Relaxed structures: CsLaTe2

One point defect at a time was put into CsLaTe2: Te vacancy; Cs vacancy; La vacancy. The perfect cell has 28 atoms. Its lattice was held, and the atoms relaxed.

CsLaTe2 (R-3m), relaxed in r2SCAN:
{"group": "R-3m", "cell": {"a": 4.769, "c": 26.758}, "sites": [["Cs", "3a", 0, 0, 0], ["La", "3b", 0, 0, 0.5], ["Te", "6c", 0, 0, 0.2322]]}

A neutral Te vacancy in CsLaTe2 (R-3m), 28-atom cell, spin-polarized, relaxed in r2SCAN:
{"group": "R3", "cell": {"a": 12.619, "c": 26.758}, "sites": [["Cs", "3a", 0, 0, 0.9998], ["Cs", "9b", 0.0498, 0.8127, 0.667], ["Cs", "9b", 0.1429, 0.4273, 0.0004], ["La", "3a", 0, 0, 0.5016], ["La", "9b", 0.0495, 0.8011, 0.1636], ["La", "9b", 0.1418, 0.4296, 0.5007], ["Te", "3a", 0, 0, 0.7683], ["Te", "9b", 0.0479, 0.8068, 0.8995], ["Te", "9b", 0.05, 0.8129, 0.4332], ["Te", "9b", 0.143, 0.425, 0.233], ["Te", "9b", 0.1442, 0.431, 0.7686]]}

A neutral Cs vacancy in CsLaTe2 (R-3m), 28-atom cell, relaxed in r2SCAN:
{"group": "R-3", "cell": {"a": 12.619, "c": 26.758}, "sites": [["Cs", "18f", 0.0552, 0.806, 0.6666], ["La", "3b", 0, 0, 0.5], ["La", "18f", 0.0469, 0.8096, 0.1668], ["Te", "6c", 0, 0, 0.2337], ["Te", "18f", 0.047, 0.8101, 0.8973], ["Te", "18f", 0.0481, 0.8106, 0.4343]]}

A neutral La vacancy in CsLaTe2 (R-3m), 28-atom cell, spin-polarized, relaxed in r2SCAN:
{"group": "R-3", "cell": {"a": 12.619, "c": 26.758}, "sites": [["Cs", "3b", 0, 0, 0.5], ["Cs", "18f", 0.0477, 0.8118, 0.1642], ["La", "18f", 0.0465, 0.8105, 0.6667], ["Te", "6c", 0, 0, 0.2662], ["Te", "18f", 0.0481, 0.8053, 0.9371], ["Te", "18f", 0.049, 0.8102, 0.3997]]}
